Relaxed surfaces of AlFe5Mn2 (R-3m)

Miller indices refer to the conventional cell with roughly a = 4.1 Å, c = 20.1 Å. A slab's termination, or an adsorbate's site, needn't be the most stable one. Unless it was free, the lattice is the bulk crystal's, which may come from another functional.

A (01-18) slab (5 Al, 25 Fe and 10 Mn atoms, net moment 73.3 μB), relaxed in RPBE:
40
Lattice="4.0507 0 0 0 11.4934 0 0 0 22.6119" pbc="T T F"
Mn 2.025 0.012 7.14
Al 2.025 8.721 7.12
Fe 0 4.341 7.187
Fe 0 7.288 7.157
Fe 0 1.576 7.263
Fe 2.025 2.933 7.317
Mn 2.025 5.918 7.308
Fe 0 10.148 7.372
Fe 2.025 1.507 9.238
Fe 2.025 4.368 9.19
Mn 0 8.678 9.192
Fe 0 0.099 9.252
Al 0 5.873 9.26
Fe 2.025 10.16 9.312
Mn 0 3.015 9.375
Fe 2.025 7.386 9.353
Fe 0 1.465 11.227
Mn 2.025 5.828 11.237
Al 2.025 3 11.306
Fe 2.025 8.747 11.306
Fe 0 10.141 11.257
Mn 2.025 0.173 11.375
Fe 0 4.536 11.385
Fe 0 7.353 11.355
Mn 0 2.986 13.237
Fe 2.025 7.334 13.3
Fe 2.025 10.108 13.259
Al 0 0.128 13.352
Fe 2.025 1.633 13.422
Fe 2.025 4.494 13.374
Fe 0 5.902 13.36
Mn 0 8.816 13.42
Fe 0 7.347 15.24
Mn 2.025 0.083 15.304
Fe 2.025 3.068 15.295
Fe 0 4.425 15.349
Fe 0 1.66 15.425
Mn 2.025 5.989 15.472
Al 2.025 8.773 15.492
Fe 0 10.206 15.455

A (01-18) slab with O added as an adsorbate (10 Al, 50 Fe, 20 Mn and 1 O atoms, net moment 141.5 μB), relaxed in RPBE with the first 48 atoms held:
81
Lattice="8.1013 0 0 0 11.4934 0 0 0 22.6119" pbc="T T F"
Mn 2.025 0.012 5.89
Mn 6.076 0.012 5.89
Fe 0 4.341 5.937
Fe 4.051 4.341 5.937
Fe 0 7.288 5.907
Fe 4.051 7.288 5.907
Al 2.025 8.721 5.87
Al 6.076 8.721 5.87
Fe 0 1.576 6.013
Fe 4.051 1.576 6.013
Fe 2.025 2.933 6.067
Fe 6.076 2.933 6.067
Mn 2.025 5.918 6.058
Mn 6.076 5.918 6.058
Fe 0 10.148 6.122
Fe 4.051 10.148 6.122
Fe 2.025 4.368 7.94
Fe 6.076 4.368 7.94
Mn 0 8.678 7.942
Mn 4.051 8.678 7.942
Fe 0 0.099 8.002
Fe 4.051 0.099 8.002
Fe 2.025 1.507 7.988
Fe 6.076 1.507 7.988
Al 0 5.873 8.01
Al 4.051 5.873 8.01
Mn 0 3.015 8.125
Mn 4.051 3.015 8.125
Fe 2.025 7.386 8.103
Fe 6.076 7.386 8.103
Fe 2.025 10.16 8.062
Fe 6.076 10.16 8.062
Fe 0 1.465 9.977
Fe 4.051 1.465 9.977
Mn 2.025 5.828 9.987
Mn 6.076 5.828 9.987
Fe 0 10.141 10.007
Fe 4.051 10.141 10.007
Mn 2.025 0.173 10.125
Mn 6.076 0.173 10.125
Al 2.025 3 10.056
Al 6.076 3 10.056
Fe 0 4.536 10.135
Fe 4.051 4.536 10.135
Fe 0 7.353 10.105
Fe 4.051 7.353 10.105
Fe 2.025 8.747 10.056
Fe 6.076 8.747 10.056
Mn 0.006 2.966 12.013
Mn 4.042 2.989 11.981
Fe 2.018 7.329 12.043
Fe 6.063 10.094 11.996
Al 4.083 0.15 12.062
Al 8.061 0.121 12.082
Fe 2.022 4.483 12.116
Fe 6.077 4.492 12.116
Fe 0 5.891 12.112
Fe 4.05 5.897 12.105
Fe 6.084 7.324 12.052
Mn 4.051 8.779 12.122
Fe 2.023 1.57 12.215
Fe 6.076 1.645 12.173
Mn 8.099 8.812 12.177
Fe 2.035 10.19 12.21
Fe 8.071 7.32 14.023
Fe 4.068 7.351 13.993
Mn 6.005 0.052 14.081
Fe 4.064 1.708 14.12
Fe 2.027 3.078 14.058
Fe 6.078 3.075 14.053
Fe 0 4.428 14.1
Fe 4.048 4.426 14.099
Fe 3.943 10.18 14.057
Fe 8.084 1.655 14.202
Mn 2.031 5.963 14.222
Mn 6.061 5.97 14.228
Al 6.083 8.813 14.231
Mn 2.11 0.232 14.312
Al 2.002 8.661 14.264
Fe 0.083 10.241 14.252
O 0.569 0.235 15.349

A (01-18) slab with O added as an adsorbate (10 Al, 50 Fe, 20 Mn and 1 O atoms, net moment 145.5 μB), relaxed in RPBE with the first 48 atoms held:
81
Lattice="8.1013 0 0 0 11.4934 0 0 0 22.6119" pbc="T T F"
Mn 2.025 0.012 5.89
Mn 6.076 0.012 5.89
Fe 0 4.341 5.937
Fe 4.051 4.341 5.937
Fe 0 7.288 5.907
Fe 4.051 7.288 5.907
Al 2.025 8.721 5.87
Al 6.076 8.721 5.87
Fe 0 1.576 6.013
Fe 4.051 1.576 6.013
Fe 2.025 2.933 6.067
Fe 6.076 2.933 6.067
Mn 2.025 5.918 6.058
Mn 6.076 5.918 6.058
Fe 0 10.148 6.122
Fe 4.051 10.148 6.122
Fe 2.025 4.368 7.94
Fe 6.076 4.368 7.94
Mn 0 8.678 7.942
Mn 4.051 8.678 7.942
Fe 0 0.099 8.002
Fe 4.051 0.099 8.002
Fe 2.025 1.507 7.988
Fe 6.076 1.507 7.988
Al 0 5.873 8.01
Al 4.051 5.873 8.01
Mn 0 3.015 8.125
Mn 4.051 3.015 8.125
Fe 2.025 7.386 8.103
Fe 6.076 7.386 8.103
Fe 2.025 10.16 8.062
Fe 6.076 10.16 8.062
Fe 0 1.465 9.977
Fe 4.051 1.465 9.977
Mn 2.025 5.828 9.987
Mn 6.076 5.828 9.987
Fe 0 10.141 10.007
Fe 4.051 10.141 10.007
Mn 2.025 0.173 10.125
Mn 6.076 0.173 10.125
Al 2.025 3 10.056
Al 6.076 3 10.056
Fe 0 4.536 10.135
Fe 4.051 4.536 10.135
Fe 0 7.353 10.105
Fe 4.051 7.353 10.105
Fe 2.025 8.747 10.056
Fe 6.076 8.747 10.056
Mn 4.048 2.99 12.002
Mn 8.097 2.994 12.01
Fe 6.075 7.329 12.048
Fe 2.026 10.099 12.018
Fe 6.071 10.106 12.008
Al 0.003 0.123 12.087
Al 4.044 0.126 12.096
Fe 2.028 4.503 12.116
Fe 6.078 4.496 12.125
Fe 4.052 5.901 12.1
Fe 8.092 5.895 12.104
Fe 2.021 7.321 12.067
Fe 2.026 1.649 12.209
Fe 6.074 1.631 12.178
Mn 4.048 8.806 12.177
Mn 8.098 8.817 12.159
Mn 6.058 0.076 14.046
Fe 4.011 7.304 13.993
Fe 8.096 7.339 13.982
Mn 2.021 0.075 14.062
Fe 2.008 3.061 14.124
Fe 6.058 3.081 14.051
Fe 4.058 4.444 14.094
Fe 4.038 1.635 14.175
Fe 8.075 1.612 14.158
Fe 8.071 4.453 14.157
Mn 1.986 5.996 14.205
Mn 6.056 5.984 14.215
Al 6.051 8.762 14.229
Fe 4.035 10.206 14.205
Fe 8.087 10.209 14.207
Al 2.017 8.761 14.256
O 1.564 4.545 15.249

A (01-18) slab with O added as an adsorbate (10 Al, 50 Fe, 20 Mn and 1 O atoms, net moment 146.9 μB), relaxed in RPBE with the first 48 atoms held:
81
Lattice="8.1013 0 0 0 11.4934 0 0 0 22.6119" pbc="T T F"
Mn 2.025 0.012 5.89
Mn 6.076 0.012 5.89
Fe 0 4.341 5.937
Fe 4.051 4.341 5.937
Fe 0 7.288 5.907
Fe 4.051 7.288 5.907
Al 2.025 8.721 5.87
Al 6.076 8.721 5.87
Fe 0 1.576 6.013
Fe 4.051 1.576 6.013
Fe 2.025 2.933 6.067
Fe 6.076 2.933 6.067
Mn 2.025 5.918 6.058
Mn 6.076 5.918 6.058
Fe 0 10.148 6.122
Fe 4.051 10.148 6.122
Fe 2.025 4.368 7.94
Fe 6.076 4.368 7.94
Mn 0 8.678 7.942
Mn 4.051 8.678 7.942
Fe 0 0.099 8.002
Fe 4.051 0.099 8.002
Fe 2.025 1.507 7.988
Fe 6.076 1.507 7.988
Al 0 5.873 8.01
Al 4.051 5.873 8.01
Mn 0 3.015 8.125
Mn 4.051 3.015 8.125
Fe 2.025 7.386 8.103
Fe 6.076 7.386 8.103
Fe 2.025 10.16 8.062
Fe 6.076 10.16 8.062
Fe 0 1.465 9.977
Fe 4.051 1.465 9.977
Mn 2.025 5.828 9.987
Mn 6.076 5.828 9.987
Fe 0 10.141 10.007
Fe 4.051 10.141 10.007
Mn 2.025 0.173 10.125
Mn 6.076 0.173 10.125
Al 2.025 3 10.056
Al 6.076 3 10.056
Fe 0 4.536 10.135
Fe 4.051 4.536 10.135
Fe 0 7.353 10.105
Fe 4.051 7.353 10.105
Fe 2.025 8.747 10.056
Fe 6.076 8.747 10.056
Mn 0 2.978 11.989
Mn 4.051 2.988 11.989
Fe 2.028 10.116 11.996
Fe 6.073 10.116 11.996
Al 0 0.133 12.101
Al 4.051 0.139 12.096
Fe 2.022 1.634 12.15
Fe 6.079 1.634 12.15
Fe 2.019 4.496 12.131
Fe 6.082 4.496 12.131
Fe 0 5.918 12.081
Fe 4.051 5.903 12.122
Fe 2.024 7.322 12.093
Fe 6.078 7.322 12.093
Mn 0 8.843 12.156
Mn 4.051 8.824 12.174
Mn 2.028 0.105 14.032
Mn 6.074 0.105 14.032
Fe 2.044 3.05 14.037
Fe 6.057 3.05 14.037
Fe 4.051 7.299 14.042
Fe 0 4.331 14.097
Fe 4.051 4.447 14.1
Fe 0 7.446 14.076
Fe 0 1.646 14.185
Fe 4.051 1.65 14.181
Al 2.06 8.802 14.217
Al 6.041 8.802 14.217
Fe 0 10.201 14.205
Fe 4.051 10.252 14.204
Mn 1.969 5.943 14.348
Mn 6.132 5.943 14.348
O 0 5.886 15.147

A (01-18) slab (10 Al, 50 Fe and 20 Mn atoms, net moment 146.4 μB), relaxed in RPBE with the first 48 atoms held:
80
Lattice="8.1013 0 0 0 11.4934 0 0 0 22.6119" pbc="T T F"
Mn 2.025 0.012 5.89
Mn 6.076 0.012 5.89
Fe 0 4.341 5.937
Fe 4.051 4.341 5.937
Fe 0 7.288 5.907
Fe 4.051 7.288 5.907
Al 2.025 8.721 5.87
Al 6.076 8.721 5.87
Fe 0 1.576 6.013
Fe 4.051 1.576 6.013
Fe 2.025 2.933 6.067
Fe 6.076 2.933 6.067
Mn 2.025 5.918 6.058
Mn 6.076 5.918 6.058
Fe 0 10.148 6.122
Fe 4.051 10.148 6.122
Fe 2.025 4.368 7.94
Fe 6.076 4.368 7.94
Mn 0 8.678 7.942
Mn 4.051 8.678 7.942
Fe 0 0.099 8.002
Fe 4.051 0.099 8.002
Fe 2.025 1.507 7.988
Fe 6.076 1.507 7.988
Al 0 5.873 8.01
Al 4.051 5.873 8.01
Mn 0 3.015 8.125
Mn 4.051 3.015 8.125
Fe 2.025 7.386 8.103
Fe 6.076 7.386 8.103
Fe 2.025 10.16 8.062
Fe 6.076 10.16 8.062
Fe 0 1.465 9.977
Fe 4.051 1.465 9.977
Mn 2.025 5.828 9.987
Mn 6.076 5.828 9.987
Fe 0 10.141 10.007
Fe 4.051 10.141 10.007
Mn 2.025 0.173 10.125
Mn 6.076 0.173 10.125
Al 2.025 3 10.056
Al 6.076 3 10.056
Fe 0 4.536 10.135
Fe 4.051 4.536 10.135
Fe 0 7.353 10.105
Fe 4.051 7.353 10.105
Fe 2.025 8.747 10.056
Fe 6.076 8.747 10.056
Mn 0.001 2.991 11.986
Mn 4.049 2.991 11.985
Fe 2.026 10.104 12.01
Fe 6.075 10.106 12.01
Al 0 0.122 12.103
Al 4.05 0.125 12.105
Fe 2.026 4.494 12.124
Fe 6.076 4.493 12.124
Fe 0 5.902 12.108
Fe 4.052 5.903 12.11
Fe 2.025 7.332 12.05
Fe 6.077 7.332 12.053
Fe 2.025 1.635 12.178
Fe 6.076 1.637 12.182
Mn 4.053 8.812 12.173
Mn 8.1 8.815 12.175
Fe 2.024 3.077 14.048
Fe 6.078 3.08 14.048
Fe 0.001 7.338 13.995
Fe 4.051 7.344 13.997
Mn 2.031 0.08 14.068
Mn 6.071 0.077 14.073
Fe 0 4.429 14.096
Fe 4.051 4.427 14.096
Fe 0.001 1.664 14.16
Fe 4.05 1.676 14.166
Mn 2.027 5.985 14.22
Mn 6.075 5.982 14.222
Al 2.022 8.768 14.242
Al 6.08 8.768 14.246
Fe 0.001 10.204 14.218
Fe 4.051 10.19 14.205
